Relaxed structures from a DFT study of the etch step (*O)2SiF2 + FNO(g) → (*O)SiF3 + *ONO (FNO breaking the Si-O back bond; once the site has reacted with 1 HF) on amorphous SiO2 with 4.1 OH per nm²

They can include metastable forms, forms that only their symmetry keeps from distorting, and reference structures, such as a clean host or a free molecule. Many lattices were held, and may come from another functional. Learned potentials proposed many of the starting structures, and made any amorphous part.

A slab (3 F, 12 H, 1 N, 60 O and 29 Si atoms), relaxed in r2SCAN+rVV10 with the first 34 atoms held:
105
Lattice="12.0481 0 0 -0.1842 12.0409 0 0 0 25" pbc="T T F"
H 6.495 8.504 6
H 1.397 2.37 6.221
H 5.891 4.253 6.189
H 11.44 11.547 6.235
O 0.269 11.591 6.618
O 0.771 2.226 6.933
O 8.161 3.645 7.092
H 10.633 4.226 7.212
Si 6.606 3.958 7.436
Si 6.571 8.685 7.449
Si 0.771 0.764 7.654
O 7.192 10.182 7.744
H 2.94 4.14 7.884
Si 9.444 3.98 8.027
O 5.941 2.668 8.148
O 7.549 7.546 8.092
O 5.076 8.57 8.086
O 2.237 0.405 8.21
O 6.488 5.182 8.481
O 9.145 0.083 8.704
O 11.695 0.874 8.784
O 9.067 5.368 8.81
O 3.884 10.753 8.875
O 9.703 2.679 8.951
Si 7.654 6.183 8.968
Si 7.948 10.878 9.001
Si 3.326 0.06 9.347
Si 10.2 1.178 9.301
Si 4.285 9.267 9.312
O 8.806 9.659 9.647
O 2.968 8.441 9.835
O 6.863 11.426 10.101
O 5.329 9.28 10.562
O 2.308 11.819 10.685
Si 2.951 4.263 9.35
O 2.962 5.862 9.492
Si 5.349 2.517 9.646
O 4.479 1.15 9.66
O 4.322 3.706 10.004
O 1.724 3.561 10.182
O 7.364 6.472 10.528
Si 2.863 7.019 10.585
O 6.6 2.646 10.654
O 10.261 1.028 10.905
Si 9.274 9.537 11.195
O 1.448 6.797 11.346
O 10.82 9.921 11.378
O 4.169 7.025 11.562
Si 1.291 3.236 11.724
Si 7.152 11.56 11.708
O 11.733 3.041 11.788
O 9.016 8.062 11.771
O 9.058 3.14 11.897
Si 4.997 8.393 11.91
Si 10.378 2.187 12.042
Si 7.521 2.573 11.989
Si 7.709 7.12 11.959
O 8.378 10.568 12.071
Si 2.067 0.267 12.158
O 7.752 0.985 12.183
O 2.062 1.895 12.258
O 0.375 11.784 12.344
O 6.441 7.995 12.498
O 1.696 4.523 12.657
Si 11.634 10.42 12.678
O 5.965 11.169 12.748
Si 1.206 6.074 12.78
O 4.021 9.221 12.895
O 8.056 6.039 13.082
O 0.587 9.216 13.067
O 6.734 3.268 13.2
O 11.729 6.132 13.339
O 2.819 11.597 13.28
O 10.423 1.477 13.488
O 2.028 7.038 13.825
H 7.276 3.719 13.888
O 10.63 10.852 13.887
Si 3.442 10.267 13.983
Si 1.271 8.415 14.309
H 8.011 9.864 14.311
Si 6.135 11.042 14.373
O 4.029 3.688 14.485
Si 10.705 0.305 14.557
Si 8.24 6.13 14.703
O 7.16 9.832 14.771
Si 11.317 6.508 14.895
O 2.351 9.469 14.904
O 4.662 10.723 14.945
O 6.873 0.371 15.035
N 4.745 3.039 15.049
O 9.734 6.711 14.977
O 8.079 4.591 15.19
O 0.038 0.696 15.308
O 0.074 7.9 15.281
H 7.082 7.998 15.274
O 7.141 7.043 15.435
O 9.471 0.211 15.597
H 7.407 4.38 15.859
O 11.735 5.324 15.915
H 0.313 0.169 16.063
Si 8.026 0.642 16.129
F 5.571 3.945 16.113
H 0.579 5.31 16.269
F 8 2.164 16.502
F 7.539 11.876 17.442

A slab (3 F, 12 H, 1 N, 60 O and 29 Si atoms), relaxed in r2SCAN+rVV10 with the first 34 atoms held:
105
Lattice="12.0481 0 0 -0.1842 12.0409 0 0 0 25" pbc="T T F"
H 6.495 8.504 6
H 1.397 2.37 6.221
H 5.891 4.253 6.189
H 11.44 11.547 6.235
O 0.269 11.591 6.618
O 0.771 2.226 6.933
O 8.161 3.645 7.092
H 10.633 4.226 7.212
Si 6.606 3.958 7.436
Si 6.571 8.685 7.449
Si 0.771 0.764 7.654
O 7.192 10.182 7.744
H 2.94 4.14 7.884
Si 9.444 3.98 8.027
O 5.941 2.668 8.148
O 7.549 7.546 8.092
O 5.076 8.57 8.086
O 2.237 0.405 8.21
O 6.488 5.182 8.481
O 9.145 0.083 8.704
O 11.695 0.874 8.784
O 9.067 5.368 8.81
O 3.884 10.753 8.875
O 9.703 2.679 8.951
Si 7.654 6.183 8.968
Si 7.948 10.878 9.001
Si 3.326 0.06 9.347
Si 10.2 1.178 9.301
Si 4.285 9.267 9.312
O 8.806 9.659 9.647
O 2.968 8.441 9.835
O 6.863 11.426 10.101
O 5.329 9.28 10.562
O 2.308 11.819 10.685
Si 2.94 4.261 9.353
O 2.951 5.86 9.487
Si 5.347 2.521 9.647
O 4.482 1.151 9.663
O 4.316 3.707 10.003
O 1.719 3.558 10.195
O 7.364 6.48 10.527
Si 2.867 7.017 10.584
O 6.592 2.684 10.67
O 10.249 1.013 10.899
Si 9.302 9.556 11.19
O 1.459 6.781 11.356
O 10.861 9.896 11.363
O 4.18 7.018 11.55
Si 1.29 3.217 11.737
Si 7.155 11.534 11.715
O 11.734 3.006 11.815
O 9.015 8.083 11.765
O 9.065 3.1 11.937
Si 7.704 7.156 11.949
Si 4.99 8.398 11.908
Si 7.522 2.562 11.992
O 8.447 10.631 12.04
Si 10.387 2.132 12.068
Si 2.077 0.252 12.166
O 7.669 0.981 12.208
O 2.072 1.883 12.268
O 0.394 11.756 12.363
O 6.435 8.016 12.499
O 1.694 4.503 12.675
Si 11.662 10.381 12.68
Si 1.217 6.06 12.789
O 5.999 11.07 12.756
O 3.985 9.206 12.876
O 8.039 6.073 13.081
O 0.623 9.172 13.052
O 6.776 3.31 13.233
O 2.84 11.596 13.286
O 11.74 6.118 13.354
O 10.443 1.371 13.475
H 7.344 3.854 13.829
O 2.047 7.007 13.841
O 10.669 10.76 13.9
Si 3.451 10.256 13.984
Si 1.297 8.396 14.313
Si 6.157 11.056 14.398
Si 10.545 0.184 14.576
Si 8.228 6.253 14.694
Si 11.304 6.525 14.892
O 2.364 9.456 14.91
O 7.213 9.918 14.894
O 4.676 10.686 14.936
O 6.772 0.456 14.961
O 9.729 6.793 14.973
N 5.43 2.895 15.122
H 8.084 10.31 15.094
O 7.921 4.747 15.23
H 7.13 8.168 15.194
O 0.103 7.879 15.292
O 5.147 3.906 15.431
O 7.135 7.206 15.37
O 8.979 12.011 15.374
O 11.792 0.628 15.524
F 8.882 2.34 15.607
H 8.545 4.157 15.67
Si 7.959 1.044 15.935
O 11.581 5.311 15.93
H 0.427 5.012 16.101
H 11.916 0.132 16.337
F 6.731 2.302 16.428
F 7.976 0.567 17.448

A slab (3 F, 12 H, 1 N, 60 O and 29 Si atoms), relaxed in r2SCAN+rVV10 with the first 34 atoms held:
105
Lattice="12.0481 0 0 -0.1842 12.0409 0 0 0 25" pbc="T T F"
H 6.495 8.504 6
H 1.397 2.37 6.221
H 5.891 4.253 6.189
H 11.44 11.547 6.235
O 0.269 11.591 6.618
O 0.771 2.226 6.933
O 8.161 3.645 7.092
H 10.633 4.226 7.212
Si 6.606 3.958 7.436
Si 6.571 8.685 7.449
Si 0.771 0.764 7.654
O 7.192 10.182 7.744
H 2.94 4.14 7.884
Si 9.444 3.98 8.027
O 5.941 2.668 8.148
O 7.549 7.546 8.092
O 5.076 8.57 8.086
O 2.237 0.405 8.21
O 6.488 5.182 8.481
O 9.145 0.083 8.704
O 11.695 0.874 8.784
O 9.067 5.368 8.81
O 3.884 10.753 8.875
O 9.703 2.679 8.951
Si 7.654 6.183 8.968
Si 7.948 10.878 9.001
Si 3.326 0.06 9.347
Si 10.2 1.178 9.301
Si 4.285 9.267 9.312
O 8.806 9.659 9.647
O 2.968 8.441 9.835
O 6.863 11.426 10.101
O 5.329 9.28 10.562
O 2.308 11.819 10.685
Si 2.949 4.265 9.35
O 2.959 5.864 9.486
Si 5.349 2.52 9.647
O 4.48 1.151 9.663
O 4.322 3.709 10.001
O 1.726 3.563 10.187
O 7.348 6.483 10.522
Si 2.865 7.018 10.585
O 6.594 2.666 10.669
O 10.258 1.028 10.903
Si 9.288 9.54 11.192
O 1.454 6.785 11.351
O 10.838 9.914 11.373
O 4.175 7.022 11.556
Si 1.291 3.235 11.728
Si 7.154 11.533 11.717
O 11.733 3.04 11.788
O 9.016 8.061 11.758
O 9.055 3.123 11.921
Si 7.697 7.143 11.946
Si 4.989 8.397 11.909
Si 7.524 2.552 11.993
Si 10.386 2.172 12.052
O 8.408 10.583 12.058
Si 2.071 0.266 12.158
O 7.723 0.97 12.188
O 2.065 1.894 12.261
O 0.386 11.777 12.354
O 6.435 8.015 12.503
O 1.701 4.514 12.668
Si 11.646 10.41 12.68
Si 1.215 6.066 12.789
O 5.987 11.124 12.778
O 3.991 9.221 12.871
O 8.025 6.042 13.059
O 0.593 9.196 13.06
O 6.735 3.211 13.245
O 2.829 11.61 13.284
O 11.737 6.12 13.352
O 10.464 1.448 13.482
O 2.036 7.03 13.83
H 7.276 3.68 13.925
O 10.662 10.831 13.895
Si 3.428 10.258 13.975
Si 1.276 8.408 14.31
Si 6.125 11.057 14.418
Si 10.527 0.244 14.567
N 5.325 1.702 14.552
Si 8.258 6.179 14.662
Si 11.295 6.538 14.886
O 9.721 6.827 14.924
O 2.348 9.463 14.901
O 7.158 9.901 14.905
H 8.081 10.193 14.936
O 4.639 10.699 14.941
O 6.697 0.467 15.066
O 8.159 4.612 15.086
O 9.055 0.074 15.217
O 0.091 7.89 15.292
H 7.093 8.005 15.297
O 5.044 2.342 15.406
O 7.14 7.043 15.425
O 11.657 0.58 15.672
O 11.585 5.339 15.936
H 8.224 4.275 15.984
Si 8.097 0.826 16.321
F 7.532 2.335 16.252
H 0.414 5.248 16.312
H 11.304 0.905 16.51
F 9.343 1.274 17.291
F 7.182 11.921 17.364

A slab (3 F, 12 H, 1 N, 60 O and 29 Si atoms), relaxed in r2SCAN+rVV10 with the first 34 atoms held:
105
Lattice="12.0481 0 0 -0.1842 12.0409 0 0 0 25" pbc="T T F"
H 6.495 8.504 6
H 1.397 2.37 6.221
H 5.891 4.253 6.189
H 11.44 11.547 6.235
O 0.269 11.591 6.618
O 0.771 2.226 6.933
O 8.161 3.645 7.092
H 10.633 4.226 7.212
Si 6.606 3.958 7.436
Si 6.571 8.685 7.449
Si 0.771 0.764 7.654
O 7.192 10.182 7.744
H 2.94 4.14 7.884
Si 9.444 3.98 8.027
O 5.941 2.668 8.148
O 7.549 7.546 8.092
O 5.076 8.57 8.086
O 2.237 0.405 8.21
O 6.488 5.182 8.481
O 9.145 0.083 8.704
O 11.695 0.874 8.784
O 9.067 5.368 8.81
O 3.884 10.753 8.875
O 9.703 2.679 8.951
Si 7.654 6.183 8.968
Si 7.948 10.878 9.001
Si 3.326 0.06 9.347
Si 10.2 1.178 9.301
Si 4.285 9.267 9.312
O 8.806 9.659 9.647
O 2.968 8.441 9.835
O 6.863 11.426 10.101
O 5.329 9.28 10.562
O 2.308 11.819 10.685
Si 2.954 4.262 9.351
O 2.961 5.862 9.488
Si 5.352 2.515 9.646
O 4.478 1.15 9.66
O 4.327 3.706 10.003
O 1.728 3.563 10.188
O 7.359 6.478 10.528
O 6.613 2.642 10.641
Si 2.87 7.017 10.583
O 10.264 1.031 10.905
Si 9.276 9.541 11.195
O 1.458 6.79 11.353
O 10.831 9.905 11.379
O 4.179 7.021 11.554
Si 1.295 3.233 11.729
Si 7.155 11.556 11.712
O 11.734 3.045 11.793
O 9.012 8.065 11.768
O 9.056 3.136 11.91
Si 4.994 8.396 11.909
Si 10.378 2.189 12.039
Si 7.515 2.572 11.989
Si 7.698 7.136 11.956
O 8.404 10.592 12.059
Si 2.076 0.264 12.161
O 7.74 0.985 12.192
O 2.055 1.888 12.261
O 0.387 11.767 12.352
O 6.438 8.013 12.507
O 1.699 4.514 12.668
Si 11.651 10.398 12.673
Si 1.224 6.067 12.786
O 5.976 11.149 12.756
O 3.997 9.214 12.878
O 8.035 6.052 13.086
O 0.594 9.189 13.071
O 6.7 3.278 13.173
O 2.827 11.594 13.282
O 11.749 6.125 13.359
O 10.437 1.47 13.486
O 2.05 7.027 13.831
H 7.207 3.698 13.893
O 10.663 10.84 13.898
Si 3.447 10.26 13.978
Si 1.294 8.402 14.315
Si 6.114 11.155 14.397
Si 10.746 0.298 14.537
Si 8.262 6.199 14.688
H 8.152 10.343 14.829
Si 11.309 6.532 14.894
O 2.357 9.468 14.908
O 7.225 10.083 14.914
O 4.666 10.689 14.942
O 6.651 0.598 15.016
O 9.737 6.826 14.955
N 5.377 1.515 15.158
O 8.121 4.647 15.157
O 0.049 0.734 15.322
O 0.109 7.886 15.302
H 7.152 8.074 15.283
O 7.166 7.115 15.428
O 9.49 0.168 15.576
O 5.622 2.424 15.801
O 11.587 5.327 15.941
H 8.311 4.344 16.048
H 0.29 0.255 16.119
H 0.442 5.059 16.125
F 8.488 2.298 16.778
Si 8.976 0.812 16.942
F 7.651 12.001 17.587
F 10.168 0.854 17.971

A slab (3 F, 12 H, 1 N, 60 O and 29 Si atoms), relaxed in r2SCAN+rVV10 with the first 34 atoms held:
105
Lattice="12.0481 0 0 -0.1842 12.0409 0 0 0 25" pbc="T T F"
H 6.495 8.504 6
H 1.397 2.37 6.221
H 5.891 4.253 6.189
H 11.44 11.547 6.235
O 0.269 11.591 6.618
O 0.771 2.226 6.933
O 8.161 3.645 7.092
H 10.633 4.226 7.212
Si 6.606 3.958 7.436
Si 6.571 8.685 7.449
Si 0.771 0.764 7.654
O 7.192 10.182 7.744
H 2.94 4.14 7.884
Si 9.444 3.98 8.027
O 5.941 2.668 8.148
O 7.549 7.546 8.092
O 5.076 8.57 8.086
O 2.237 0.405 8.21
O 6.488 5.182 8.481
O 9.145 0.083 8.704
O 11.695 0.874 8.784
O 9.067 5.368 8.81
O 3.884 10.753 8.875
O 9.703 2.679 8.951
Si 7.654 6.183 8.968
Si 7.948 10.878 9.001
Si 3.326 0.06 9.347
Si 10.2 1.178 9.301
Si 4.285 9.267 9.312
O 8.806 9.659 9.647
O 2.968 8.441 9.835
O 6.863 11.426 10.101
O 5.329 9.28 10.562
O 2.308 11.819 10.685
Si 2.954 4.262 9.351
O 2.961 5.862 9.49
Si 5.352 2.516 9.646
O 4.478 1.15 9.66
O 4.325 3.706 10.003
O 1.727 3.564 10.187
O 7.356 6.477 10.528
O 6.611 2.643 10.642
Si 2.869 7.017 10.584
O 10.264 1.031 10.906
Si 9.274 9.538 11.195
O 1.457 6.792 11.354
O 10.829 9.899 11.378
O 4.177 7.023 11.557
Si 1.293 3.234 11.727
Si 7.155 11.556 11.712
O 11.733 3.047 11.792
O 9.01 8.062 11.768
O 9.056 3.138 11.91
Si 4.993 8.398 11.91
Si 10.378 2.19 12.04
Si 7.516 2.573 11.988
Si 7.696 7.134 11.956
O 8.402 10.589 12.059
Si 2.071 0.264 12.159
O 7.743 0.985 12.189
O 2.052 1.889 12.258
O 0.382 11.766 12.34
O 6.437 8.013 12.508
O 1.698 4.515 12.668
Si 11.652 10.395 12.668
Si 1.224 6.068 12.787
O 5.975 11.154 12.758
O 3.999 9.218 12.88
O 8.033 6.049 13.085
O 0.599 9.19 13.066
O 6.704 3.276 13.176
O 2.819 11.596 13.283
O 11.748 6.127 13.359
O 10.435 1.471 13.487
O 2.05 7.027 13.832
H 7.214 3.696 13.894
O 10.668 10.838 13.897
Si 3.446 10.265 13.978
Si 1.295 8.404 14.313
Si 6.115 11.159 14.399
Si 10.771 0.3 14.532
Si 8.261 6.199 14.687
H 8.15 10.328 14.81
Si 11.306 6.537 14.893
O 2.356 9.471 14.908
O 7.222 10.081 14.913
O 4.663 10.7 14.943
O 6.662 0.594 15.026
O 9.735 6.833 14.952
N 5.396 1.53 15.136
O 8.126 4.649 15.161
O 0.1 0.734 15.27
O 0.107 7.891 15.299
H 7.147 8.073 15.279
O 7.162 7.115 15.424
O 9.54 0.18 15.6
O 5.626 2.418 15.813
O 11.581 5.334 15.944
H 0.445 0.182 15.976
H 8.348 4.342 16.043
H 0.434 5.061 16.128
F 8.509 2.307 16.776
Si 9.021 0.831 16.961
F 7.706 12.01 17.608
F 10.207 0.903 17.993

A slab (3 F, 12 H, 1 N, 60 O and 29 Si atoms), relaxed in r2SCAN+rVV10 with the first 34 atoms held:
105
Lattice="12.0481 0 0 -0.1842 12.0409 0 0 0 25" pbc="T T F"
H 6.495 8.504 6
H 1.397 2.37 6.221
H 5.891 4.253 6.189
H 11.44 11.547 6.235
O 0.269 11.591 6.618
O 0.771 2.226 6.933
O 8.161 3.645 7.092
H 10.633 4.226 7.212
Si 6.606 3.958 7.436
Si 6.571 8.685 7.449
Si 0.771 0.764 7.654
O 7.192 10.182 7.744
H 2.94 4.14 7.884
Si 9.444 3.98 8.027
O 5.941 2.668 8.148
O 7.549 7.546 8.092
O 5.076 8.57 8.086
O 2.237 0.405 8.21
O 6.488 5.182 8.481
O 9.145 0.083 8.704
O 11.695 0.874 8.784
O 9.067 5.368 8.81
O 3.884 10.753 8.875
O 9.703 2.679 8.951
Si 7.654 6.183 8.968
Si 7.948 10.878 9.001
Si 3.326 0.06 9.347
Si 10.2 1.178 9.301
Si 4.285 9.267 9.312
O 8.806 9.659 9.647
O 2.968 8.441 9.835
O 6.863 11.426 10.101
O 5.329 9.28 10.562
O 2.308 11.819 10.685
Si 2.952 4.266 9.349
O 2.971 5.865 9.487
Si 5.349 2.516 9.646
O 4.48 1.149 9.659
O 4.321 3.704 10.005
O 1.721 3.569 10.179
O 7.352 6.476 10.523
Si 2.861 7.018 10.584
O 6.601 2.644 10.653
O 10.266 1.036 10.905
Si 9.276 9.533 11.195
O 1.445 6.781 11.338
O 10.822 9.915 11.388
O 4.165 7.028 11.565
Si 1.29 3.24 11.721
Si 7.157 11.557 11.708
O 11.731 3.054 11.793
O 9.009 8.057 11.769
O 9.049 3.143 11.9
Si 4.991 8.397 11.912
Si 10.374 2.197 12.04
Si 7.513 2.569 11.993
Si 7.697 7.122 11.953
O 8.382 10.564 12.072
Si 2.069 0.269 12.159
O 7.758 0.981 12.181
O 2.059 1.898 12.253
O 0.377 11.783 12.346
O 6.436 7.999 12.502
O 1.716 4.521 12.657
Si 11.638 10.418 12.686
Si 1.22 6.077 12.787
O 5.977 11.161 12.755
O 4.02 9.233 12.892
O 8.034 6.026 13.067
O 0.586 9.216 13.085
O 6.705 3.242 13.201
O 2.822 11.605 13.283
O 11.751 6.119 13.359
O 10.42 1.486 13.487
O 2.056 7.058 13.798
H 7.23 3.646 13.921
O 10.635 10.863 13.894
Si 3.442 10.274 13.987
Si 1.287 8.41 14.319
H 7.993 9.808 14.313
Si 6.141 11.027 14.379
Si 10.718 0.317 14.554
O 4.082 4.175 14.75
Si 8.294 6.131 14.669
O 7.151 9.809 14.79
N 3.111 3.668 14.947
Si 11.302 6.521 14.901
O 9.727 6.853 14.918
O 2.358 9.475 14.91
O 4.665 10.725 14.948
O 6.884 0.356 15.046
O 8.259 4.559 15.084
O 0.048 0.724 15.302
O 0.104 7.881 15.294
H 7.05 7.888 15.342
O 7.138 6.93 15.455
O 9.491 0.23 15.609
F 2.129 4.691 15.797
O 11.548 5.316 15.936
H 8.43 4.251 15.977
H 0.403 4.958 16.006
H 0.309 0.238 16.087
Si 8.04 0.646 16.124
F 8.002 2.185 16.468
F 7.561 11.925 17.465

A slab (3 F, 12 H, 1 N, 60 O and 29 Si atoms), relaxed in r2SCAN+rVV10 with the first 34 atoms held:
105
Lattice="12.0481 0 0 -0.1842 12.0409 0 0 0 25" pbc="T T F"
H 6.495 8.504 6
H 1.397 2.37 6.221
H 5.891 4.253 6.189
H 11.44 11.547 6.235
O 0.269 11.591 6.618
O 0.771 2.226 6.933
O 8.161 3.645 7.092
H 10.633 4.226 7.212
Si 6.606 3.958 7.436
Si 6.571 8.685 7.449
Si 0.771 0.764 7.654
O 7.192 10.182 7.744
H 2.94 4.14 7.884
Si 9.444 3.98 8.027
O 5.941 2.668 8.148
O 7.549 7.546 8.092
O 5.076 8.57 8.086
O 2.237 0.405 8.21
O 6.488 5.182 8.481
O 9.145 0.083 8.704
O 11.695 0.874 8.784
O 9.067 5.368 8.81
O 3.884 10.753 8.875
O 9.703 2.679 8.951
Si 7.654 6.183 8.968
Si 7.948 10.878 9.001
Si 3.326 0.06 9.347
Si 10.2 1.178 9.301
Si 4.285 9.267 9.312
O 8.806 9.659 9.647
O 2.968 8.441 9.835
O 6.863 11.426 10.101
O 5.329 9.28 10.562
O 2.308 11.819 10.685
Si 2.956 4.263 9.35
O 2.964 5.863 9.49
Si 5.351 2.515 9.646
O 4.478 1.15 9.657
O 4.328 3.708 10.001
O 1.729 3.565 10.184
O 7.356 6.472 10.527
O 6.607 2.633 10.646
Si 2.865 7.018 10.584
O 10.264 1.035 10.906
Si 9.271 9.531 11.195
O 1.45 6.798 11.347
O 10.817 9.911 11.388
O 4.169 7.027 11.563
Si 1.29 3.236 11.724
Si 7.153 11.562 11.708
O 11.728 3.06 11.777
O 9.01 8.055 11.771
O 9.048 3.148 11.893
Si 4.992 8.396 11.911
Si 10.374 2.203 12.035
Si 7.514 2.57 11.99
Si 7.698 7.122 11.955
O 8.367 10.553 12.074
Si 2.065 0.264 12.16
O 7.767 0.981 12.184
O 2.046 1.89 12.253
O 0.376 11.77 12.342
O 6.437 7.999 12.503
O 1.694 4.521 12.662
Si 11.622 10.421 12.691
Si 1.216 6.073 12.779
O 5.967 11.176 12.752
O 4.02 9.225 12.896
O 8.041 6.039 13.082
O 0.552 9.206 13.111
O 6.695 3.247 13.184
O 11.735 6.119 13.343
O 2.814 11.59 13.281
O 10.428 1.509 13.488
O 2.026 7.039 13.828
H 7.194 3.655 13.916
O 10.608 10.877 13.88
Si 3.439 10.267 13.99
H 7.972 9.834 14.226
Si 1.274 8.41 14.332
Si 6.131 11.044 14.376
Si 10.723 0.334 14.551
Si 8.271 6.146 14.686
O 7.168 9.837 14.768
Si 11.295 6.507 14.878
O 2.359 9.459 14.913
O 9.726 6.837 14.954
O 4.662 10.717 14.95
O 6.862 0.369 15.057
O 8.21 4.581 15.116
O 0.046 0.701 15.315
O 0.091 7.86 15.314
H 7.056 7.945 15.301
O 7.149 6.993 15.465
O 9.476 0.253 15.589
O 11.55 5.293 15.917
H 0.287 0.051 15.995
H 8.279 4.275 16.023
H 0.362 4.873 15.982
Si 8.032 0.653 16.121
F 7.981 2.184 16.5
N 10.529 9.609 16.788
F 11.875 10.521 16.952
F 7.583 11.898 17.453
O 10.409 8.961 17.689

A slab (3 F, 12 H, 1 N, 60 O and 29 Si atoms), relaxed in r2SCAN+rVV10 with the first 34 atoms held:
105
Lattice="12.0481 0 0 -0.1842 12.0409 0 0 0 25" pbc="T T F"
H 6.495 8.504 6
H 1.397 2.37 6.221
H 5.891 4.253 6.189
H 11.44 11.547 6.235
O 0.269 11.591 6.618
O 0.771 2.226 6.933
O 8.161 3.645 7.092
H 10.633 4.226 7.212
Si 6.606 3.958 7.436
Si 6.571 8.685 7.449
Si 0.771 0.764 7.654
O 7.192 10.182 7.744
H 2.94 4.14 7.884
Si 9.444 3.98 8.027
O 5.941 2.668 8.148
O 7.549 7.546 8.092
O 5.076 8.57 8.086
O 2.237 0.405 8.21
O 6.488 5.182 8.481
O 9.145 0.083 8.704
O 11.695 0.874 8.784
O 9.067 5.368 8.81
O 3.884 10.753 8.875
O 9.703 2.679 8.951
Si 7.654 6.183 8.968
Si 7.948 10.878 9.001
Si 3.326 0.06 9.347
Si 10.2 1.178 9.301
Si 4.285 9.267 9.312
O 8.806 9.659 9.647
O 2.968 8.441 9.835
O 6.863 11.426 10.101
O 5.329 9.28 10.562
O 2.308 11.819 10.685
Si 2.954 4.266 9.35
O 2.983 5.866 9.497
Si 5.349 2.513 9.644
O 4.48 1.147 9.654
O 4.321 3.701 10.002
O 1.718 3.584 10.179
O 7.344 6.465 10.532
O 6.604 2.637 10.642
Si 2.867 7.021 10.588
O 10.259 1.042 10.905
Si 9.272 9.528 11.196
O 1.451 6.802 11.345
O 10.821 9.883 11.391
O 4.165 7.044 11.58
Si 1.275 3.251 11.717
Si 7.162 11.556 11.713
O 11.713 3.079 11.768
O 9.006 8.045 11.763
O 9.036 3.152 11.892
Si 4.983 8.415 11.918
Si 10.366 2.211 12.033
Si 7.505 2.566 11.989
Si 7.706 7.109 11.955
Si 2.037 0.276 12.145
O 8.383 10.561 12.059
O 7.756 0.981 12.186
O 2.027 1.901 12.238
O 0.346 11.783 12.286
O 6.444 8.012 12.513
O 1.688 4.529 12.661
Si 11.624 10.426 12.68
Si 1.214 6.081 12.78
O 5.982 11.154 12.76
O 4.048 9.248 12.93
O 8.022 6.04 13.103
O 0.578 9.229 13.101
O 6.682 3.242 13.182
O 11.733 6.13 13.341
O 2.762 11.594 13.272
O 10.422 1.52 13.486
O 2.024 7.048 13.828
H 7.198 3.623 13.917
H 6.968 9.016 13.942
O 10.645 10.896 13.886
Si 3.421 10.305 13.999
Si 1.277 8.426 14.33
Si 6.128 10.966 14.383
Si 10.796 0.358 14.54
Si 8.304 6.071 14.702
O 7 9.626 14.701
Si 11.309 6.512 14.882
O 2.366 9.465 14.921
O 4.616 10.839 14.944
O 9.733 6.804 14.968
O 7.022 0.176 15.112
O 8.297 4.487 15.064
O 0.166 0.749 15.206
O 0.088 7.877 15.305
O 7.167 6.829 15.557
H 7.151 7.795 15.612
O 9.634 0.305 15.671
H 0.45 0.115 15.883
O 11.595 5.304 15.919
H 8.338 4.161 15.968
H 0.422 4.919 15.999
Si 8.151 0.55 16.182
F 7.96 2.067 16.58
N 10.637 9.698 16.792
F -0.021 10.554 16.846
F 7.763 11.751 17.499
O 10.542 9.087 17.723

A slab (3 F, 12 H, 1 N, 60 O and 29 Si atoms), relaxed in r2SCAN+rVV10 with the first 34 atoms held:
105
Lattice="12.0481 0 0 -0.1842 12.0409 0 0 0 25" pbc="T T F"
H 6.495 8.504 6
H 1.397 2.37 6.221
H 5.891 4.253 6.189
H 11.44 11.547 6.235
O 0.269 11.591 6.618
O 0.771 2.226 6.933
O 8.161 3.645 7.092
H 10.633 4.226 7.212
Si 6.606 3.958 7.436
Si 6.571 8.685 7.449
Si 0.771 0.764 7.654
O 7.192 10.182 7.744
H 2.94 4.14 7.884
Si 9.444 3.98 8.027
O 5.941 2.668 8.148
O 7.549 7.546 8.092
O 5.076 8.57 8.086
O 2.237 0.405 8.21
O 6.488 5.182 8.481
O 9.145 0.083 8.704
O 11.695 0.874 8.784
O 9.067 5.368 8.81
O 3.884 10.753 8.875
O 9.703 2.679 8.951
Si 7.654 6.183 8.968
Si 7.948 10.878 9.001
Si 3.326 0.06 9.347
Si 10.2 1.178 9.301
Si 4.285 9.267 9.312
O 8.806 9.659 9.647
O 2.968 8.441 9.835
O 6.863 11.426 10.101
O 5.329 9.28 10.562
O 2.308 11.819 10.685
Si 2.946 4.266 9.352
O 2.956 5.865 9.495
Si 5.347 2.519 9.646
O 4.479 1.151 9.659
O 4.317 3.706 10.001
O 1.719 3.57 10.19
O 7.356 6.477 10.524
Si 2.861 7.021 10.589
O 6.596 2.655 10.654
O 10.261 1.03 10.905
Si 9.28 9.537 11.194
O 1.449 6.8 11.357
O 10.829 9.909 11.387
O 4.166 7.03 11.566
Si 1.286 3.241 11.732
Si 7.159 11.555 11.707
O 11.728 3.039 11.798
O 9.009 8.063 11.771
O 9.05 3.136 11.902
Si 4.993 8.399 11.913
Si 10.371 2.185 12.045
Si 7.512 2.571 11.991
Si 7.7 7.125 11.952
O 8.4 10.58 12.067
Si 2.069 0.272 12.158
O 7.74 0.983 12.178
O 2.062 1.9 12.26
O 0.376 11.788 12.338
O 6.436 7.996 12.501
O 1.682 4.526 12.671
Si 11.646 10.42 12.68
O 5.987 11.13 12.749
Si 1.209 6.082 12.794
O 4.018 9.229 12.897
O 8.042 6.03 13.066
O 0.609 9.224 13.068
O 6.714 3.255 13.202
O 2.82 11.605 13.282
O 11.733 6.15 13.359
O 10.41 1.47 13.491
O 2.037 7.045 13.836
H 7.246 3.662 13.917
O 10.655 10.854 13.902
Si 3.454 10.283 13.988
Si 1.292 8.429 14.315
H 8.018 9.788 14.403
Si 6.162 11.007 14.374
O 3.965 3.284 14.493
Si 10.739 0.312 14.562
N 4.455 2.278 14.623
Si 8.275 6.128 14.671
O 7.135 9.759 14.797
Si 11.29 6.572 14.892
O 9.712 6.85 14.929
O 2.368 9.482 14.914
O 4.68 10.734 14.944
O 6.972 0.321 14.992
O 8.25 4.556 15.083
O 0.089 0.733 15.269
O 0.09 7.929 15.289
H 7.028 7.885 15.336
O 7.123 6.927 15.456
O 9.541 0.223 15.648
H 0.381 0.252 16.046
H 8.236 4.246 15.992
O 11.583 5.383 15.951
Si 8.069 0.643 16.117
F 4.937 2.108 16.11
H 0.43 5.24 16.264
F 8.037 2.185 16.44
F 7.559 11.927 17.452
